Relaxed structures from a DFT study of these cases:
- solid Sn(PMe3)2Cl4; molecular crystal, 2 formula units per primitive cell
- gaseous Sn(PMe3)2Cl4; 2 formula units per primitive cell

They can include metastable forms, forms that only their symmetry keeps from distorting, and reference structures, such as a clean host or a free molecule. Many lattices were held, and may come from another functional.

The crystal (SnC6P2H18Cl4), relaxed in rev-vdW-DF2 with the lattice free:
{"group": "P2_1/c", "cell": {"a": 6.668, "b": 8.476, "c": 13.203, "beta": 100.05}, "sites": [["C", "4e", 0.0016, 0.6306, 0.6363], ["C", "4e", 0.3216, 0.6552, 0.2339], ["C", "4e", 0.3668, 0.6732, 0.5458], ["Cl", "4e", 0.1885, 0.212, 0.6129], ["Cl", "4e", 0.2611, 0.0072, 0.3853], ["H", "4e", 0.082, 0.5237, 0.6691], ["H", "4e", 0.0879, 0.1804, 0.8088], ["H", "4e", 0.0991, 0.1033, 0.9368], ["H", "4e", 0.2101, 0.5993, 0.275], ["H", "4e", 0.2872, 0.6362, 0.4694], ["H", "4e", 0.395, 0.7452, 0.7796], ["H", "4e", 0.4255, 0.5685, 0.5911], ["H", "4e", 0.4363, 0.5682, 0.2204], ["H", "4e", 0.4921, 0.7467, 0.0364], ["P", "4e", 0.1872, 0.7253, 0.1113], ["Sn", "2c", 0, 0, 0.5]]}

A free molecule (6 C, 4 Cl, 18 H, 2 P and 1 Sn atoms), relaxed in rev-vdW-DF2:
31
pbc="F F F"
H 0.054 3.404 1.717
H -0.06 2.258 3.072
H -1.343 3.504 2.853
H -2.17 0.211 3.099
H -3.295 0.071 1.725
H -3.412 1.493 2.829
H -3.243 3.302 0.685
H -3.112 1.969 -0.523
H -1.882 3.257 -0.5
H -0.054 -3.404 -1.717
H 0.06 -2.258 -3.072
H 1.343 -3.504 -2.853
H 2.17 -0.211 -3.099
H 3.295 -0.071 -1.725
H 3.412 -1.493 -2.829
H 3.243 -3.302 -0.685
H 3.112 -1.969 0.523
H 1.882 -3.257 0.5
Cl 0.104 1.557 -1.921
Cl -0.104 -1.557 1.921
Cl -2.072 -0.995 -0.922
Cl 2.072 0.995 0.922
C -0.646 2.826 2.337
C -2.727 0.781 2.344
C -2.549 2.653 0.129
C 0.646 -2.826 -2.337
C 2.727 -0.781 -2.344
C 2.549 -2.653 -0.129
P -1.553 1.663 1.278
P 1.553 -1.663 -1.278
Sn 0 0 0

A free molecule (6 C, 4 Cl, 18 H, 2 P and 1 Sn atoms), relaxed in rev-vdW-DF2:
31
pbc="F F F"
H -3.34 -0.156 2.048
H -2.12 0.198 3.292
H -3.081 -1.324 3.396
H 0.325 -1.433 3.464
H 0.616 -2.728 2.276
H -0.681 -2.932 3.513
H -2.613 -3.492 1.543
H -1.404 -3.315 0.216
H -2.916 -2.373 0.158
H 1.03 3.7 -0.791
H 1.493 3.76 -2.533
H -0.19 3.346 -2.036
H 3.357 0.319 -1.278
H 3.657 1.891 -2.111
H 3.266 1.836 -0.348
H 1.725 1.33 -4.081
H 1.337 -0.267 -3.338
H 0.025 0.896 -3.655
Cl -1.826 -0.297 -1.663
Cl 1.57 0.689 1.802
Cl 1.194 -1.831 -0.649
Cl -1.401 2.149 0.762
C -2.594 -0.609 2.715
C -0.159 -2.214 2.862
C -2.153 -2.792 0.828
C 0.874 3.246 -1.78
C 3.074 1.38 -1.329
C 1.08 0.801 -3.363
P -1.329 -1.438 1.711
P 1.299 1.483 -1.696
Sn -0.116 0.178 0.063
